Relaxed structures from a DFT study of interstitial O near the interface of amorphous HfO2 on amorphous SiO2

They can include metastable forms and reference structures, such as a clean host or a free molecule. Learned potentials proposed many of the starting structures, and made any amorphous part.

A periodic cell (Hf40O151Si35, charge -2), relaxed in r2SCAN:
226
Lattice="11 0 0 0 11 0 0 0 24.3671" pbc="T T T"
O 7.028 3.706 0.055
Hf 3.372 10.82 0.132
Si 7.965 2.38 0.193
Hf 8.062 7.337 0.175
O 1.165 3.321 0.597
O 6.994 1.28 0.944
Hf 4.352 7.613 0.859
O 0.976 8.526 0.944
O 9.266 2.787 1.114
Hf 10.584 4.505 1.177
O 6.281 8.02 1.21
O 9.044 8.731 1.409
Hf 10.902 10.477 1.441
O 1.824 0.167 1.46
Hf 7.255 10.074 1.466
O 8.661 5.876 1.581
O 9.009 0.157 1.946
O 4.082 0.954 1.882
O 3.587 9.253 1.864
Hf 2.332 2.15 2.01
O 0.627 5.874 2.252
O 3.429 6.694 2.418
O 4.19 3.42 2.568
Hf 5.67 1.967 2.725
O 0.143 1.362 2.886
O 5.848 10.808 2.939
O 7.383 3.048 2.995
Hf 1.54 7.713 2.979
Hf 9.215 1.868 3.092
O 0.121 9.243 3.131
O 9.81 4.117 3.247
Hf 7.906 4.993 3.252
O 7.511 9.135 3.305
O 1.489 3.474 3.373
Hf 9.314 8.307 3.394
Hf 3.689 10.469 3.414
Hf 4.002 5.147 3.662
O 5.987 5.543 3.666
O 2.607 1.098 3.932
O 8.15 0.585 4.345
Hf 0.412 5.019 4.293
O 10.892 7.107 4.338
O 8.332 6.692 4.404
O 2.699 8.748 4.374
O 2.204 5.962 4.589
O 5.433 1.691 4.679
Hf 6.623 10.115 4.828
Hf 1.118 1.982 4.926
O 9.971 2.294 5.156
O 4.622 10.18 5.172
O 3.889 3.892 5.329
O 9.248 9.112 5.327
O 6.104 8.189 5.436
O 7.633 4.432 5.495
O 0.272 0.164 5.649
O 4.464 6.299 5.569
Hf 6.53 6.247 5.705
O 1.256 3.857 5.81
Hf 9.183 0.33 6.043
O 10.187 5.296 6.012
Hf 4.051 8.371 6.044
Hf 9.805 7.297 6.159
Hf 4.435 2.194 6.306
Hf 9.103 3.607 6.55
Hf 2.733 5.148 6.547
O 2.409 1.629 6.6
O 7.276 10.647 6.687
O 8.365 1.828 7.143
O 8.051 6.812 7.08
O 0.43 8.032 7.121
Hf 0.804 10.074 7.177
O 2.749 9.698 7.315
O 3.125 7.017 7.43
O 4.87 0.546 7.518
O 5.896 2.869 7.591
O 9.795 10.318 7.751
O 3.4 3.684 7.944
O 5.046 8.732 7.85
O 0 3.027 8.021
O 1.234 5.5 8.033
O 5.819 5.759 8.053
Hf 6.76 0.962 8.195
Hf 1.828 2.227 8.461
O 8.803 4.23 8.478
O 0.895 0.428 8.67
Hf 1.651 7.407 8.766
Hf 7.787 6.013 8.932
Hf 4.002 10.319 8.9
Hf 5.1 3.992 9.21
Hf 10.822 4.614 9.235
O 9.768 6.464 9.314
Hf 4.891 7.362 9.286
O 3.318 1.256 9.492
O 8.424 1.091 9.634
O 3.171 8.473 9.648
O 0.405 8.924 9.599
O 6.081 10.42 9.57
Hf 10.1 10.769 9.712
O 6.923 7.575 9.801
O 3.798 5.775 9.912
O 5.957 2.181 10.045
O 6.868 4.603 10.173
O 1.392 3.536 10.279
Hf 7.978 2.888 10.543
O 1.079 6.274 10.507
O 9.05 9.241 10.649
O 9.838 3.679 10.897
Hf 10.415 7.658 10.911
O 3.993 3.623 10.999
Hf 7.041 9.337 10.964
O 10.832 0.892 11.122
O 5.119 8.308 11.283
O 3.884 10.564 11.258
Hf 4.209 1.646 11.355
Hf 2.6 5.056 11.421
Hf 0.286 2.601 11.876
O 9.019 6.616 11.981
Si 4.184 9.287 12.194
O 7.331 10.863 12.156
O 2.385 1.872 12.326
O 7.846 2.413 12.413
O 0.368 7.958 12.59
O 5.426 1.543 12.899
Si 6.992 1.169 13.03
O 1.024 4.346 12.965
O 3.492 5.881 12.998
O 7.276 8.2 12.989
O 2.947 8.674 13.038
Si 8.425 7.079 13.381
O 5.218 9.733 13.403
Si 1.87 1.425 13.829
O 0.34 1.898 13.767
O 2.013 10.854 14.015
Si 0.08 7.648 14.135
Si 6.171 8.668 14.144
O 9.65 4.174 14.297
O 7.745 5.916 14.271
O 9.481 7.859 14.345
Si 0.251 4.58 14.414
Si 4.33 6.035 14.361
O 5.36 7.308 14.404
Si 2.347 9.348 14.399
O 7.447 0.907 14.564
O 5.099 4.619 14.607
O 0.431 6.166 14.634
O 2.818 2.172 14.884
O 1.013 8.655 14.975
Si 8.444 4.789 15.215
O 7.052 9.379 15.301
O 3.436 9.309 15.593
O 3.475 6.288 15.736
Si 7.667 10.853 15.749
O 7.247 3.839 15.8
O 0.737 3.9 15.797
Si 5.623 3.925 15.983
O 4.961 2.468 16.277
O 9.208 10.916 16.274
Si 3.408 2.013 16.379
O 9.215 5.445 16.475
O 0.306 1.455 16.84
O 3.111 0.525 16.906
O 6.811 0.279 17.04
Si 0.899 2.966 17.105
Si 3.373 9.953 17.077
O 5.067 4.837 17.223
Si 4.203 6.223 17.195
O 2.505 2.938 17.358
O 5.324 7.367 17.437
Si 10.027 0.658 17.481
O 4.767 9.859 17.806
Si 8.974 5.735 18.047
O 2.357 9.094 17.992
O 7.626 6.551 18.179
Si 6.198 10.382 18.219
O 9.172 1.817 18.262
O 3.091 6.506 18.331
O 0.165 3.502 18.45
O 7.043 9.037 18.537
O 10.201 6.573 18.649
Si 6.456 7.526 18.591
O 10.425 10.577 18.61
O 8.724 4.344 18.816
Si 9.715 3.11 19.098
Si 2.616 7.895 19.072
O 6.069 0.286 19.518
O 1.274 7.578 19.842
Si 10.722 7.256 20.026
O 5.927 7.112 20.065
O 3.708 8.392 20.164
Si 10.036 10.257 20.179
O 9.947 8.641 20.306
O 8.523 10.784 20.46
Si 7.117 0.512 20.712
O 9.735 2.889 20.705
O 7.283 2.1 20.815
O 0.061 0.039 21.125
Si 4.74 7.553 21.095
O 10.563 6.167 21.211
Si 8.428 2.854 21.672
O 3.935 6.287 21.686
O 7.842 4.319 21.995
O 6.4 10.953 22.033
O 5.431 8.484 22.242
Si 0.802 0.069 22.622
O 0.983 1.902 22.617
O 5.224 4.242 22.602
O 0.773 9.268 22.687
O 2.592 4.133 22.783
Si 10.659 6.299 22.828
O 2.461 10.971 22.814
Si 3.88 5.137 22.863
Si 6.185 9.707 23.002
O 8.55 2.029 23.078
Si 6.703 4.641 23.115
O 1.155 6.77 23.289
O 9.552 7.351 23.298
Si 1.922 2.818 23.506
O 6.819 6.177 23.512
O 10.358 4.933 23.652
Si 1.471 8.308 23.736
O 7.562 9.312 23.758
O 3.098 8.564 23.87
O 10.825 0.106 23.972
O 3.09 2.008 24.342
O 4.024 5.892 24.271
O 5.331 10.227 24.291

A periodic cell (Hf40O151Si35, charge -2), relaxed in r2SCAN:
226
Lattice="11 0 0 0 11 0 0 0 24.3671" pbc="T T T"
Si 8.118 2.41 0.113
Hf 7.767 7.341 0.239
O 0.618 9.007 0.493
O 1.128 3.464 0.569
O 7.225 1.19 0.713
O 9.341 2.888 1.095
Hf 4.15 7.728 1.102
Hf 10.55 4.795 1.189
O 4.789 9.854 1.19
O 2.06 0.201 1.45
O 6.049 7.425 1.392
O 8.636 5.852 1.499
O 8.721 8.714 1.471
Hf 0.041 10.634 1.532
O 4.239 1.253 1.639
Hf 7.258 10.263 1.556
Hf 2.369 2.286 1.968
O 9.116 0.163 2.081
O 0.577 5.973 2.389
O 3.28 6.555 2.543
O 2.911 8.9 2.539
O 4.112 3.516 2.597
O 0.262 1.45 2.805
Hf 5.625 2.168 2.937
O 7.398 3.058 2.915
O 5.934 0.144 2.993
O 0.093 9.144 3.001
Hf 3.786 10.607 2.97
Hf 9.28 1.955 3.104
O 9.763 4.209 3.249
Hf 7.851 5.043 3.224
O 1.531 3.563 3.396
Hf 9.231 8.365 3.417
O 7.423 9.299 3.427
Hf 1.58 7.704 3.468
O 5.926 5.448 3.732
O 2.768 1.22 3.794
Hf 3.928 5.16 3.781
O 8.191 6.756 4.333
O 8.175 0.712 4.385
Hf 0.34 4.996 4.39
O 10.727 7.081 4.453
O 2.11 5.993 4.76
O 4.434 10.034 4.819
O 5.493 1.739 4.867
Hf 1.241 2.015 4.902
Hf 6.483 10.287 4.88
O 10.062 2.405 5.1
O 2.084 8.693 5.2
O 9.354 9.138 5.323
O 3.88 3.906 5.428
O 0.307 0.224 5.461
O 7.633 4.459 5.457
O 6.094 8.296 5.52
O 4.428 6.391 5.583
Hf 6.501 6.343 5.666
O 1.263 3.853 5.863
Hf 9.255 0.313 6.012
O 10.162 5.304 6.128
Hf 4.025 8.43 6.154
Hf 9.781 7.325 6.262
Hf 4.441 2.241 6.474
Hf 9.056 3.602 6.531
O 2.447 1.618 6.581
Hf 2.719 5.14 6.671
Hf 0.991 9.864 6.735
O 7.33 10.632 6.69
O 8.437 1.788 7.128
O 7.996 6.802 7.087
O 0.41 7.94 7.252
O 2.841 9.725 7.411
O 4.919 0.496 7.503
O 3.169 6.998 7.556
O 9.938 10.182 7.599
O 5.964 2.852 7.704
O 5.072 8.722 7.911
O 0 2.972 8.039
O 3.419 3.625 7.999
O 1.255 5.48 8.115
O 5.784 5.722 8.119
Hf 6.827 0.924 8.205
O 0.987 0.249 8.37
Hf 1.763 2.069 8.489
O 8.783 4.186 8.471
Hf 7.762 5.963 8.941
Hf 1.669 7.402 8.873
Hf 4.034 10.32 8.984
Hf 10.806 4.566 9.223
Hf 5.103 3.977 9.291
O 9.742 6.422 9.328
Hf 4.886 7.334 9.324
O 3.335 1.23 9.525
Hf 10.27 10.638 9.518
O 8.455 1.04 9.613
O 6.124 10.41 9.584
O 3.191 8.485 9.724
O 0.444 8.892 9.716
O 6.93 7.527 9.833
O 3.78 5.754 9.952
O 5.962 2.138 10.125
O 6.889 4.559 10.216
O 1.406 3.528 10.265
Hf 7.987 2.814 10.544
O 1.06 6.281 10.583
O 9.063 9.228 10.563
O 0.084 0.955 10.738
O 9.838 3.636 10.889
Hf 10.374 7.632 10.937
Hf 7.086 9.318 10.951
O 4.008 3.6 11.055
O 5.153 8.295 11.308
O 3.925 10.555 11.294
Hf 4.255 1.631 11.405
Hf 2.573 5.013 11.425
Hf 0.3 2.542 11.799
O 9.028 6.592 12.053
Si 4.199 9.257 12.21
O 7.332 10.798 12.209
O 2.4 1.839 12.32
O 7.913 2.329 12.423
O 0.263 8.14 12.607
O 1.024 4.285 12.913
O 5.467 1.529 12.958
O 3.492 5.862 12.967
O 7.269 8.183 13.024
O 2.941 8.628 13.017
Si 7.029 1.122 13.067
Si 8.408 7.068 13.434
O 5.192 9.708 13.45
O 0.295 1.789 13.666
Si 1.84 1.373 13.791
O 2.001 10.807 13.99
Si 0.029 7.701 14.125
O 9.649 4.129 14.249
Si 6.156 8.645 14.17
Si 0.236 4.595 14.325
O 7.729 5.883 14.293
Si 4.329 5.997 14.321
O 5.351 7.273 14.416
O 9.439 7.86 14.423
Si 2.337 9.304 14.374
O 0.394 6.183 14.469
O 7.493 0.869 14.607
O 5.106 4.581 14.561
O 2.755 2.14 14.866
O 1.016 8.623 15.002
Si 8.444 4.728 15.178
O 7.029 9.352 15.345
O 3.434 9.287 15.562
O 0.791 3.997 15.717
O 3.42 6.209 15.665
O 7.243 3.787 15.776
Si 7.675 10.813 15.795
Si 5.613 3.88 15.936
O 4.93 2.428 16.234
Si 3.371 1.985 16.346
O 9.227 10.841 16.327
O 9.263 5.369 16.422
O 0.301 1.567 16.64
O 3.041 0.505 16.891
Si 0.907 3.047 17.007
Si 3.325 9.929 17.038
O 6.817 0.26 17.088
Si 4.138 6.156 17.12
O 5.054 4.804 17.17
O 2.5 2.954 17.319
Si 10.1 0.744 17.37
O 5.19 7.365 17.354
O 4.711 9.868 17.782
Si 8.902 5.758 17.943
O 7.511 6.51 17.906
O 2.306 9.028 17.915
O 9.178 1.917 18.044
Si 6.148 10.335 18.215
O 3.013 6.402 18.25
O 0.147 3.565 18.356
Si 6.377 7.471 18.45
O 6.981 8.969 18.467
O 10.045 6.673 18.588
O 10.784 10.855 18.561
O 8.671 4.399 18.771
Si 9.677 3.164 18.954
Si 2.56 7.806 18.966
O 5.986 0.141 19.589
O 1.219 7.47 19.734
O 8.6 10.975 19.759
O 5.893 7.005 19.921
Si 10.644 7.335 19.934
O 3.662 8.319 20.038
Si 10.089 10.418 19.977
O 10.05 8.824 20.137
O 9.634 2.862 20.549
Si 7.258 0.345 20.552
O 7.219 1.89 20.941
Si 4.729 7.5 20.95
O 10.325 6.412 21.216
O 10.747 0.108 21.286
Si 8.362 2.837 21.568
O 3.928 6.256 21.572
O 7.634 4.248 21.81
O 7.27 10.314 21.767
O 5.389 8.451 22.067
O 0.937 2.132 22.507
O 0.911 7.823 22.625
Si 0.409 0.591 22.689
Si 6.118 9.741 22.723
O 2.477 4.342 22.757
O 5.076 4.268 22.785
Si 10.529 6.899 22.775
Si 3.811 5.296 22.883
O 1.719 10.542 22.898
O 5.035 10.908 22.949
O 8.782 2.196 22.994
Si 6.636 4.606 23.055
O 6.813 6.148 23.346
O 9.247 7.692 23.27
Si 1.852 3.052 23.492
Si 1.53 8.975 23.57
O 10.732 5.632 23.785
O 3.099 8.894 23.978
O 10.61 0.419 24.055
O 2.968 2.056 24.115
O 6.932 9.3 24.061
O 3.796 6.197 24.2
Hf 3.621 0.031 24.293
O 7.092 3.675 24.319

A periodic cell (Hf40O151Si35), relaxed in r2SCAN:
226
Lattice="11 0 0 0 11 0 0 0 24.3671" pbc="T T T"
O 7.051 3.693 0.068
Hf 8.061 7.341 0.149
Si 7.999 2.37 0.178
Hf 3.243 10.737 0.239
O 0.781 8.686 0.356
O 1.211 3.338 0.63
O 7.032 1.244 0.911
Hf 4.359 7.638 0.929
O 9.308 2.78 1.088
Hf 10.55 4.595 1.181
O 6.277 8.013 1.248
Hf 10.786 10.251 1.174
O 1.552 0.243 1.274
O 9.066 8.721 1.37
O 8.693 5.837 1.52
Hf 7.286 10.087 1.481
O 9.09 0.145 1.926
O 3.961 0.865 1.857
O 3.367 9.265 1.893
Hf 2.216 2.106 2.083
O 0.628 5.902 2.262
O 4.205 3.358 2.485
O 3.468 6.704 2.483
Hf 5.669 1.942 2.683
O 0.239 9.091 2.886
O 5.84 10.775 2.91
O 0.236 1.597 2.99
O 7.395 2.993 2.978
Hf 9.274 1.876 3.094
O 9.831 4.126 3.235
Hf 1.677 7.639 3.225
Hf 7.884 4.966 3.252
O 7.586 9.142 3.284
O 1.685 3.573 3.421
Hf 9.377 8.274 3.4
Hf 3.722 10.466 3.512
Hf 3.968 5.034 3.66
O 5.96 5.468 3.651
O 2.561 1.019 3.937
O 8.205 0.577 4.332
Hf 0.402 5.021 4.322
O 8.368 6.67 4.331
O 10.948 7.128 4.417
O 2.746 8.789 4.49
O 5.357 1.686 4.614
O 2.204 6.007 4.602
Hf 6.693 10.083 4.838
Hf 1.123 2.009 4.99
O 9.995 2.321 5.192
O 4.705 10.176 5.215
O 3.893 3.89 5.336
O 9.305 9.098 5.287
O 7.658 4.429 5.447
O 6.162 8.163 5.432
O 4.476 6.298 5.592
O 0.298 0.175 5.668
Hf 6.528 6.212 5.721
O 1.268 3.896 5.823
O 10.186 5.311 6.021
Hf 9.21 0.355 6.067
Hf 4.129 8.37 6.134
Hf 9.832 7.31 6.219
Hf 4.456 2.191 6.331
O 2.434 1.648 6.615
Hf 9.107 3.62 6.583
Hf 2.761 5.167 6.596
O 7.307 10.65 6.678
O 8.371 1.837 7.149
O 8.054 6.805 7.065
O 0.465 8.047 7.135
Hf 0.836 10.089 7.214
O 2.785 9.721 7.343
O 4.894 0.554 7.526
O 3.152 7.032 7.461
O 5.917 2.886 7.579
O 9.809 10.314 7.747
O 3.422 3.695 7.941
O 5.093 8.742 7.889
O 0.001 3.057 7.998
O 1.256 5.515 8.036
O 5.841 5.77 8.047
Hf 6.772 0.978 8.222
Hf 1.829 2.252 8.495
O 8.8 4.248 8.491
O 0.887 0.467 8.678
Hf 1.667 7.421 8.801
Hf 7.794 6.04 8.949
Hf 4.027 10.337 8.941
Hf 5.117 4.005 9.226
Hf 10.824 4.634 9.238
O 9.791 6.499 9.263
Hf 4.902 7.367 9.334
O 3.328 1.269 9.486
O 8.436 1.119 9.641
O 0.422 8.947 9.595
O 6.098 10.445 9.589
O 3.188 8.489 9.663
Hf 10.095 10.797 9.723
O 6.934 7.596 9.816
O 3.804 5.781 9.913
O 5.97 2.2 10.032
O 6.871 4.631 10.185
O 1.389 3.537 10.267
O 1.075 6.279 10.508
Hf 7.976 2.912 10.568
O 9.053 9.27 10.649
O 9.84 3.704 10.895
Hf 10.406 7.681 10.903
O 3.993 3.633 10.994
Hf 7.05 9.356 10.998
O 10.835 0.905 11.131
O 5.121 8.323 11.292
O 3.884 10.575 11.254
Hf 4.185 1.661 11.373
Hf 2.598 5.062 11.438
Hf 0.274 2.616 11.89
O 8.984 6.644 11.929
Si 4.173 9.297 12.2
O 7.335 10.889 12.177
O 2.369 1.886 12.328
O 7.839 2.437 12.433
O 0.346 7.961 12.581
O 5.412 1.567 12.89
Si 6.976 1.195 13.045
O 1.042 4.358 12.958
O 3.503 5.901 12.982
O 7.26 8.216 12.996
O 2.927 8.683 13.024
Si 8.401 7.072 13.35
O 5.204 9.744 13.407
Si 1.857 1.434 13.835
O 0.329 1.917 13.775
O 1.996 10.863 13.999
Si 0.058 7.65 14.128
O 7.723 5.882 14.203
Si 6.155 8.68 14.157
O 9.659 4.173 14.258
O 9.456 7.831 14.329
Si 0.255 4.592 14.406
Si 4.328 6.039 14.357
O 5.355 7.314 14.42
Si 2.316 9.354 14.385
O 7.371 0.943 14.592
O 5.087 4.616 14.594
O 0.436 6.175 14.622
O 2.809 2.178 14.887
O 0.976 8.675 14.961
Si 8.429 4.773 15.16
O 7.023 9.403 15.316
O 3.402 9.306 15.581
O 3.45 6.278 15.718
O 7.239 3.83 15.771
O 0.734 3.919 15.794
Si 7.627 10.881 15.759
Si 5.615 3.92 15.967
O 9.185 10.972 16.221
O 4.953 2.464 16.276
Si 3.4 2.012 16.38
O 9.2 5.445 16.415
O 0.296 1.481 16.841
O 3.078 0.526 16.905
O 6.823 0.291 17.094
Si 0.902 2.989 17.1
Si 3.34 9.951 17.061
O 5.063 4.84 17.206
Si 4.169 6.207 17.178
Si 9.985 0.711 17.43
O 2.504 2.946 17.362
O 5.252 7.383 17.441
O 4.743 9.864 17.774
Si 8.939 5.781 17.967
O 2.333 9.084 17.987
O 7.568 6.559 18.079
O 9.147 1.872 18.23
Si 6.156 10.384 18.231
O 3.047 6.471 18.315
O 0.168 3.528 18.45
O 10.133 6.699 18.535
Si 6.417 7.526 18.555
O 7.001 9.038 18.556
O 10.322 10.595 18.559
O 8.738 4.42 18.805
Si 2.587 7.867 19.043
Si 9.7 3.162 19.06
O 5.958 0.263 19.551
O 1.239 7.547 19.822
Si 10.668 7.285 19.936
O 5.931 7.086 20.043
O 3.683 8.359 20.142
Si 9.903 10.294 20.098
O 9.98 8.7 20.338
O 8.399 10.764 20.448
Si 7.01 0.53 20.725
O 9.685 2.909 20.673
O 7.216 2.116 20.808
O 10.884 0.191 21.038
O 10.399 6.169 21.087
Si 4.754 7.557 21.056
Si 8.375 2.878 21.63
O 3.962 6.305 21.704
O 7.815 4.343 21.995
O 6.34 0.017 22.096
O 5.432 8.52 22.19
O 1.469 9.403 22.162
Si 0.415 0.557 22.504
O 0.899 2.106 22.597
O 5.21 4.242 22.675
Si 10.624 6.336 22.685
O 1.932 10.71 22.698
O 2.611 4.181 22.834
O 1.172 6.906 22.83
Si 3.905 5.187 22.889
O 8.564 2.06 23.039
Si 6.121 9.732 23.018
Si 6.703 4.638 23.143
O 9.546 7.379 23.244
Si 1.621 8.315 23.431
O 6.8 6.176 23.537
Si 1.947 2.897 23.559
O 10.51 5.023 23.624
O 10.513 0.043 23.705
O 3.171 8.598 23.841
O 7.499 9.329 23.785
O 3.01 1.808 24.134
O 3.994 5.969 24.293
O 5.214 10.198 24.302

A periodic cell (Hf40O151Si35), relaxed in r2SCAN:
226
Lattice="11 0 0 0 11 0 0 0 24.3671" pbc="T T T"
O 7.051 3.694 0.069
Hf 8.062 7.34 0.149
Si 7.998 2.369 0.178
Hf 3.244 10.737 0.236
O 0.777 8.689 0.354
O 1.211 3.337 0.63
O 7.03 1.244 0.912
Hf 4.359 7.639 0.927
O 9.308 2.779 1.088
Hf 10.551 4.594 1.181
O 6.277 8.013 1.249
Hf 10.785 10.253 1.177
O 1.554 0.241 1.274
O 9.065 8.72 1.37
O 8.694 5.838 1.522
Hf 7.284 10.085 1.48
O 9.087 0.143 1.926
O 3.961 0.866 1.857
O 3.367 9.265 1.891
Hf 2.214 2.103 2.082
O 0.631 5.899 2.262
O 4.205 3.359 2.487
O 3.47 6.704 2.482
Hf 5.668 1.942 2.683
O 0.24 9.089 2.886
O 5.839 10.775 2.91
O 0.234 1.588 2.988
O 7.394 2.994 2.978
Hf 9.273 1.875 3.093
O 9.832 4.124 3.235
Hf 1.677 7.637 3.225
Hf 7.887 4.965 3.252
O 7.586 9.142 3.285
O 1.676 3.565 3.422
Hf 9.376 8.273 3.4
Hf 3.721 10.465 3.511
Hf 3.974 5.037 3.661
O 5.963 5.47 3.652
O 2.561 1.017 3.936
O 8.205 0.576 4.332
Hf 0.404 5.018 4.322
O 8.37 6.67 4.333
O 10.949 7.126 4.416
O 2.746 8.787 4.49
O 5.359 1.685 4.614
O 2.206 6.004 4.6
Hf 6.692 10.084 4.838
Hf 1.124 2.008 4.99
O 9.996 2.32 5.191
O 4.704 10.176 5.215
O 3.894 3.889 5.335
O 9.307 9.098 5.286
O 7.659 4.429 5.448
O 6.162 8.163 5.432
O 4.477 6.297 5.592
O 0.299 0.173 5.668
Hf 6.531 6.213 5.722
O 1.27 3.895 5.824
O 10.187 5.31 6.022
Hf 9.211 0.352 6.067
Hf 4.13 8.37 6.134
Hf 9.834 7.309 6.218
Hf 4.457 2.191 6.33
O 2.435 1.647 6.614
Hf 9.108 3.618 6.583
Hf 2.762 5.166 6.596
O 7.308 10.649 6.678
O 8.373 1.836 7.149
O 8.056 6.806 7.066
O 0.466 8.046 7.135
Hf 0.837 10.088 7.214
O 2.785 9.721 7.343
O 4.895 0.554 7.527
O 3.152 7.032 7.46
O 5.918 2.885 7.578
O 9.81 10.313 7.747
O 3.424 3.694 7.94
O 5.093 8.741 7.889
O 0.002 3.056 7.998
O 1.257 5.513 8.036
O 5.843 5.77 8.046
Hf 6.773 0.977 8.222
Hf 1.83 2.251 8.495
O 8.801 4.247 8.491
O 0.889 0.466 8.678
Hf 1.668 7.42 8.8
Hf 7.796 6.04 8.949
Hf 4.028 10.336 8.941
Hf 5.118 4.004 9.226
Hf 10.825 4.633 9.238
O 9.792 6.497 9.263
Hf 4.903 7.367 9.334
O 3.329 1.268 9.486
O 8.437 1.118 9.641
O 0.424 8.947 9.594
O 6.099 10.444 9.589
O 3.189 8.488 9.663
Hf 10.096 10.797 9.723
O 6.936 7.594 9.816
O 3.805 5.78 9.912
O 5.971 2.199 10.031
O 6.872 4.63 10.185
O 1.39 3.536 10.267
O 1.076 6.278 10.509
Hf 7.977 2.911 10.568
O 9.054 9.269 10.649
O 9.84 3.704 10.895
Hf 10.408 7.681 10.903
O 3.994 3.632 10.994
Hf 7.051 9.356 10.998
O 10.836 0.905 11.131
O 5.122 8.322 11.291
O 3.885 10.574 11.254
Hf 4.186 1.661 11.373
Hf 2.599 5.061 11.437
Hf 0.274 2.616 11.891
O 8.986 6.644 11.93
Si 4.174 9.297 12.2
O 7.337 10.888 12.177
O 2.371 1.887 12.328
O 7.84 2.436 12.433
O 0.347 7.962 12.581
O 5.413 1.567 12.89
Si 6.977 1.194 13.045
O 1.043 4.358 12.957
O 3.505 5.901 12.981
O 7.261 8.216 12.996
O 2.928 8.682 13.024
Si 8.402 7.072 13.351
O 5.205 9.743 13.407
Si 1.859 1.435 13.835
O 0.331 1.917 13.774
O 1.999 10.864 13.998
Si 0.059 7.651 14.128
O 7.725 5.883 14.204
Si 6.156 8.679 14.157
O 9.66 4.173 14.258
O 9.457 7.832 14.329
Si 0.256 4.592 14.406
Si 4.329 6.038 14.357
O 5.357 7.314 14.421
Si 2.317 9.354 14.384
O 7.373 0.943 14.592
O 5.088 4.615 14.593
O 0.437 6.175 14.622
O 2.81 2.18 14.886
O 0.977 8.676 14.961
Si 8.431 4.772 15.161
O 7.025 9.403 15.316
O 3.403 9.306 15.579
O 3.449 6.277 15.716
O 7.24 3.83 15.772
O 0.735 3.919 15.794
Si 7.63 10.881 15.759
Si 5.616 3.92 15.967
O 9.189 10.972 16.22
O 4.954 2.463 16.277
Si 3.399 2.012 16.38
O 9.203 5.441 16.416
O 0.297 1.482 16.842
O 3.075 0.526 16.903
O 6.829 0.292 17.095
Si 0.902 2.99 17.101
Si 3.341 9.952 17.059
O 5.063 4.841 17.205
Si 4.167 6.206 17.177
Si 9.986 0.712 17.43
O 2.504 2.946 17.362
O 5.246 7.385 17.443
O 4.745 9.868 17.768
Si 8.936 5.781 17.966
O 2.335 9.083 17.985
O 7.562 6.556 18.068
O 9.147 1.873 18.229
Si 6.158 10.384 18.23
O 3.043 6.468 18.314
O 0.166 3.53 18.45
O 10.126 6.703 18.536
Si 6.415 7.525 18.553
O 7.001 9.037 18.554
O 10.321 10.596 18.56
O 8.737 4.421 18.806
Si 2.586 7.865 19.041
Si 9.698 3.163 19.06
O 5.958 0.262 19.55
O 1.237 7.548 19.819
Si 10.667 7.287 19.936
O 5.933 7.085 20.042
O 3.684 8.356 20.14
Si 9.902 10.295 20.099
O 9.98 8.701 20.341
O 8.398 10.763 20.448
Si 7.009 0.529 20.726
O 9.683 2.909 20.672
O 7.214 2.115 20.808
O 10.881 0.193 21.041
O 10.399 6.168 21.087
Si 4.755 7.555 21.055
Si 8.373 2.878 21.63
O 3.964 6.302 21.701
O 7.813 4.343 21.995
O 6.338 0.015 22.095
O 5.431 8.518 22.19
O 1.467 9.405 22.161
Si 0.414 0.559 22.506
O 0.898 2.107 22.598
O 5.209 4.24 22.678
Si 10.625 6.337 22.684
O 1.93 10.711 22.699
O 2.611 4.182 22.834
O 1.172 6.908 22.829
Si 3.905 5.187 22.888
O 8.562 2.06 23.039
Si 6.121 9.73 23.018
Si 6.702 4.638 23.144
O 9.546 7.378 23.243
Si 1.619 8.318 23.43
O 6.799 6.176 23.538
Si 1.947 2.898 23.559
O 10.512 5.024 23.624
O 10.513 0.046 23.708
O 3.169 8.6 23.84
O 7.499 9.328 23.784
O 3.01 1.808 24.134
O 3.992 5.971 24.291
O 5.215 10.196 24.303
